Relaxed structures: P-3m1 Nd2O3(01-11) on P21/m PbTi3O7(001)

2 cells of Nd2O3(01-11) on 2 of PbTi3O7(001), with [2-1-10] along [010]; the film is strained by −0.9% and −3.8% in the plane and +3.2% along its normal. The learned potential PET-MAD placed the film on the substrate, for up to three pairs of terminations. DFT then relaxed up to 6 Å on each side of the interface, with the rest of the substrate held and the rest of the film rigid, and the same atoms of each slab alone.

The interface (28 Nd, 98 O, 8 Pb and 24 Ti atoms), relaxed in r2SCAN+rVV10:
158
Lattice="3.8079 0 0 0 13.1695 0 0 0 56" pbc="T T F"
O 2.854 1.172 7.099
O 2.854 7.757 7.099
Pb 0.947 2.668 7.352
Pb 0.947 9.253 7.352
O 2.854 4.562 8.259
Ti 2.851 6.394 8.305
O 2.854 11.147 8.259
Ti 2.851 12.979 8.305
O 0.948 6.572 8.596
O 0.948 13.157 8.596
O 0.948 2.515 9.663
O 0.948 9.1 9.663
O 2.852 0.556 10.122
O 2.852 7.141 10.122
Ti 0.949 0.778 10.389
Ti 0.949 7.363 10.389
Pb 2.853 3.824 10.51
Pb 2.853 10.409 10.51
O 0.948 5.472 11.112
O 0.948 12.057 11.112
O 0.949 1.133 12.283
O 0.949 7.718 12.283
Ti 0.952 5.727 12.904
Ti 0.952 12.312 12.904
O 0.952 3.81 13.193
O 0.952 10.395 13.193
O 2.856 5.806 13.308
O 2.856 12.39 13.308
Ti 0.952 2.176 13.873
Ti 0.952 8.76 13.873
O 2.856 1.917 14.334
O 2.856 8.502 14.334
O 0.952 0.093 14.783
O 0.952 6.678 14.783
Ti 2.856 6.419 15.244
Ti 2.856 13.004 15.244
O 0.952 2.789 15.809
O 0.952 9.374 15.809
O 2.856 4.785 15.924
O 2.856 11.37 15.924
Ti 2.856 2.868 16.213
Ti 2.856 9.453 16.213
O 2.856 0.895 16.837
O 2.856 7.479 16.837
O 2.856 3.151 18.011
O 2.856 9.736 18.011
Pb 0.952 4.875 18.261
Pb 0.952 11.46 18.261
Ti 2.856 1.275 18.792
Ti 2.856 7.86 18.792
O 0.952 1.482 19.079
O 0.952 8.067 19.079
O 2.856 6.071 19.281
O 2.856 12.656 19.281
O 0.952 4.048 20.449
O 0.952 10.633 20.449
O 2.856 2.053 20.65
O 2.856 8.638 20.65
Ti 0.952 2.26 20.938
Ti 0.952 8.844 20.938
Pb 2.856 5.244 21.469
Pb 2.856 11.829 21.469
O 0.952 0.384 21.719
O 0.952 6.968 21.719
O 0.862 2.618 22.884
O 1.043 9.202 22.884
Ti 0.904 0.663 23.524
Ti 1 7.248 23.524
O 0.933 5.325 23.744
O 0.972 11.91 23.743
O 2.795 0.716 23.975
O 2.918 7.301 23.975
Ti 0.807 3.71 24.435
Ti 1.098 10.294 24.435
O 2.696 3.5 24.901
O 3.016 10.084 24.901
O 0.857 1.611 25.408
O 1.047 8.196 25.408
Ti 2.771 1.352 25.919
Ti 2.941 7.936 25.919
O 0.746 4.371 26.328
O 1.159 10.956 26.328
Ti 2.527 4.393 26.779
O 2.961 6.38 26.77
Ti 3.186 10.978 26.779
O 2.752 12.965 26.77
O 2.692 2.555 27.373
O 3.02 9.14 27.373
O 2.087 4.777 28.566
O 3.627 11.362 28.566
Nd 0.168 5.992 29.323
Nd 1.738 12.577 29.323
Nd 2.048 2.754 29.734
Nd 3.666 9.339 29.734
O 0.009 1.024 29.813
O 1.897 7.608 29.812
O 0.129 3.913 30.387
O 1.777 10.497 30.387
O 3.807 6.334 31.593
O 1.907 12.919 31.593
Nd 0.003 0.854 32.313
O 1.962 2.622 32.348
Nd 1.904 7.439 32.313
O 3.752 9.206 32.348
Nd 0.028 4.307 32.675
Nd 1.879 10.892 32.675
O 1.923 5.37 33.486
O 3.792 11.954 33.486
O 0 1.458 34.589
O 1.904 8.043 34.589
Nd 1.905 2.615 35.341
Nd 0.002 9.199 35.341
O 0.002 4.279 35.521
O 1.906 10.864 35.521
Nd 1.907 5.944 35.702
Nd 0.003 12.529 35.702
O 1.908 0.513 36.456
O 0.004 7.098 36.456
O 1.904 3.012 37.59
O 0 9.597 37.59
Nd 0.002 4.169 38.342
Nd 1.905 10.754 38.342
O 1.906 5.833 38.523
O 0.002 12.418 38.523
Nd 1.907 0.914 38.703
Nd 0.003 7.498 38.703
O 0.004 2.068 39.458
O 1.908 8.653 39.458
O 0 4.567 40.592
O 1.904 11.152 40.592
Nd 1.905 5.724 41.343
Nd 0.002 12.309 41.343
O 1.906 0.803 41.524
O 0.002 7.388 41.524
Nd 0.003 2.468 41.704
Nd 1.907 9.053 41.704
O 1.908 3.623 42.459
O 0.004 10.207 42.459
O 1.903 6.236 43.632
O 3.807 12.821 43.632
Nd 1.903 0.777 44.434
Nd 3.807 7.362 44.434
O 0 2.468 44.763
Nd 1.904 4.192 44.837
O 1.904 9.053 44.763
Nd 0 10.777 44.837
O 0.001 5.329 45.621
O 1.905 11.913 45.621
O 1.903 1.239 46.697
O 3.807 7.823 46.697
Nd 3.807 2.373 47.449
Nd 1.903 8.958 47.449
O 1.898 4.027 47.613
O 3.802 10.612 47.613
Nd 0 5.845 47.968
Nd 1.904 12.43 47.968
O 0.001 0.44 48.651
O 1.905 7.025 48.651

The strained slab of P-3m1 Nd2O3(01-11) alone (28 Nd and 42 O atoms), relaxed in r2SCAN+rVV10:
70
Lattice="3.8079 0 0 0 13.1695 0 0 0 33.6" pbc="T T F"
O 1.91 4.673 6.872
O 0.005 11.258 6.872
Nd 0.006 5.788 7.572
Nd 1.909 12.373 7.572
O 0.006 1.064 7.912
O 1.909 7.649 7.913
Nd 1.91 2.737 8.074
Nd 0.005 9.322 8.074
O 0.006 3.827 8.782
O 1.909 10.412 8.782
O 0.005 6.338 9.835
O 1.909 12.923 9.835
Nd 0.005 0.865 10.564
Nd 1.909 7.45 10.564
O 1.91 2.613 10.669
O 0.005 9.198 10.669
Nd 0.005 4.324 10.998
Nd 1.91 10.909 10.998
O 1.91 5.401 11.76
O 0.006 11.986 11.76
O 0.005 1.454 12.865
O 1.909 8.038 12.865
Nd 1.91 2.61 13.616
Nd 0.006 9.195 13.616
O 0.006 4.274 13.797
O 1.91 10.859 13.797
Nd 1.912 5.939 13.977
Nd 0.008 12.524 13.977
O 1.912 0.509 14.732
O 0.008 7.094 14.732
O 1.909 3.008 15.866
O 0.005 9.593 15.866
Nd 0.006 4.165 16.617
Nd 1.91 10.75 16.617
O 1.91 5.829 16.798
O 0.006 12.414 16.798
Nd 1.912 0.909 16.979
Nd 0.008 7.494 16.979
O 0.008 2.064 17.733
O 1.912 8.648 17.733
O 0.005 4.563 18.867
O 1.909 11.148 18.867
Nd 1.91 5.72 19.619
Nd 0.006 12.304 19.619
O 1.91 0.799 19.799
O 0.006 7.384 19.799
Nd 0.008 2.464 19.98
Nd 1.912 9.049 19.98
O 1.912 3.618 20.735
O 0.008 10.203 20.735
O 1.907 6.232 21.908
O 0.003 12.817 21.908
Nd 1.907 0.772 22.709
Nd 0.003 7.357 22.709
O 0.005 2.464 23.039
O 1.909 9.049 23.039
Nd 1.908 4.188 23.113
Nd 0.004 10.772 23.113
O 0.005 5.324 23.896
O 1.909 11.909 23.896
O 1.907 1.234 24.973
O 0.003 7.819 24.973
Nd 0.003 2.369 25.725
Nd 1.907 8.954 25.725
O 1.902 4.023 25.889
O 3.806 10.608 25.889
Nd 0.004 5.841 26.244
Nd 1.908 12.426 26.244
O 0.005 0.436 26.927
O 1.909 7.021 26.927

The interface (28 Nd, 98 O, 8 Pb and 24 Ti atoms), relaxed in r2SCAN+rVV10:
158
Lattice="3.8079 0 0 0 13.1695 0 0 0 56" pbc="T T F"
O 0.955 0.889 7.073
O 0.955 7.474 7.073
O 0.955 3.872 7.552
O 0.955 10.457 7.552
Ti 0.956 5.826 7.8
Ti 0.956 12.411 7.8
O 2.858 5.766 8.093
O 2.858 12.35 8.093
Ti 0.956 2.302 8.35
Ti 0.956 8.887 8.35
O 2.858 1.983 8.932
O 2.858 8.568 8.932
O 0.954 6.561 9.559
O 0.954 13.146 9.559
Ti 2.859 6.417 9.969
Ti 2.859 13.002 9.969
O 0.954 2.863 10.35
O 0.954 9.448 10.35
O 2.86 4.82 10.682
O 2.86 11.405 10.682
Ti 2.854 2.895 10.816
Ti 2.854 9.48 10.816
O 2.855 0.94 11.479
O 2.855 7.525 11.479
O 2.856 3.151 12.639
O 2.856 9.736 12.639
Pb 0.952 4.875 12.89
Pb 0.952 11.46 12.89
Ti 2.856 1.275 13.421
Ti 2.856 7.86 13.421
O 0.952 1.482 13.708
O 0.952 8.067 13.708
O 2.856 6.071 13.909
O 2.856 12.656 13.909
O 0.952 4.048 15.078
O 0.952 10.633 15.078
O 2.856 2.053 15.279
O 2.856 8.638 15.279
Ti 0.952 2.26 15.566
Ti 0.952 8.844 15.566
Pb 2.856 5.244 16.097
Pb 2.856 11.829 16.097
O 0.952 0.384 16.348
O 0.952 6.968 16.348
O 0.952 2.64 17.522
O 0.952 9.225 17.522
Ti 0.952 0.667 18.146
Ti 0.952 7.252 18.146
O 0.952 5.335 18.434
O 0.952 11.92 18.434
O 2.856 0.746 18.55
O 2.856 7.33 18.55
Ti 0.952 3.701 19.114
Ti 0.952 10.285 19.114
O 2.856 3.442 19.576
O 2.856 10.027 19.576
O 0.952 1.618 20.024
O 0.952 8.203 20.024
Ti 2.856 1.359 20.485
Ti 2.856 7.944 20.485
O 0.952 4.314 21.05
O 0.952 10.899 21.05
O 2.856 6.31 21.166
O 2.856 12.895 21.166
Ti 2.856 4.393 21.454
Ti 2.856 10.977 21.454
O 2.856 2.428 22.047
O 2.86 9.029 22.084
O 2.855 4.657 23.258
O 2.855 11.271 23.264
Pb 0.952 12.948 23.388
Pb 0.957 6.456 23.641
Ti 2.857 2.825 23.987
Ti 2.874 9.49 24.136
O 0.952 2.925 24.316
O 2.856 0.966 24.379
O 2.856 7.647 24.535
O 0.954 9.608 24.452
O 0.953 12.291 25.64
O 2.857 3.476 25.794
O 0.954 5.596 25.978
O 2.858 10.257 26.027
Ti 0.952 3.75 26.139
Pb 2.854 0.182 26.377
Ti 0.956 10.321 26.529
Pb 2.86 7.052 26.804
O 0.955 8.656 27.336
O 0.954 2.741 27.606
O 0.962 11.162 28.197
O 2.86 4.83 28.523
Nd 2.859 2.69 29.284
Nd 0.957 5.703 29.446
Nd 2.871 12.393 29.466
O 0.968 0.675 29.697
Nd 0.963 9.156 29.723
O 2.865 7.533 29.801
O 0.957 3.602 30.408
O 2.867 10.345 30.391
O 0.962 6.138 31.651
O 2.869 12.767 31.675
Nd 0.965 0.755 32.356
Nd 2.866 7.266 32.358
O 0.963 9.026 32.364
O 2.866 2.438 32.627
Nd 0.962 4.098 32.733
Nd 2.869 10.73 32.73
O 2.866 5.213 33.514
O 0.965 11.786 33.505
O 0.962 1.255 34.619
O 2.866 7.84 34.619
Nd 2.867 2.412 35.371
Nd 0.963 8.997 35.371
O 0.964 4.076 35.551
O 2.868 10.661 35.551
Nd 2.869 5.742 35.732
Nd 0.965 12.326 35.732
O 2.87 0.311 36.487
O 0.966 6.896 36.487
O 2.866 2.81 37.621
O 0.962 9.395 37.621
Nd 0.963 3.967 38.372
Nd 2.867 10.552 38.372
O 2.868 5.631 38.553
O 0.964 12.216 38.553
Nd 2.869 0.711 38.733
Nd 0.965 7.296 38.733
O 0.966 1.866 39.488
O 2.87 8.45 39.488
O 0.962 4.365 40.622
O 2.866 10.95 40.622
Nd 2.867 5.521 41.373
Nd 0.963 12.106 41.373
O 2.868 0.601 41.554
O 0.964 7.186 41.554
Nd 0.965 2.266 41.735
Nd 2.869 8.851 41.735
O 2.87 3.42 42.489
O 0.966 10.005 42.489
O 2.865 6.034 43.663
O 0.961 12.619 43.663
Nd 2.865 0.574 44.464
Nd 0.961 7.159 44.464
O 0.962 2.266 44.794
O 2.866 8.851 44.794
Nd 2.866 3.989 44.867
Nd 0.962 10.574 44.867
O 0.963 5.126 45.651
O 2.867 11.711 45.651
O 2.865 1.036 46.727
O 0.961 7.621 46.727
Nd 0.961 2.171 47.48
Nd 2.865 8.756 47.48
O 2.86 3.825 47.643
O 0.956 10.41 47.643
Nd 0.962 5.643 47.998
Nd 2.866 12.228 47.998
O 0.963 0.238 48.682
O 2.866 6.823 48.682
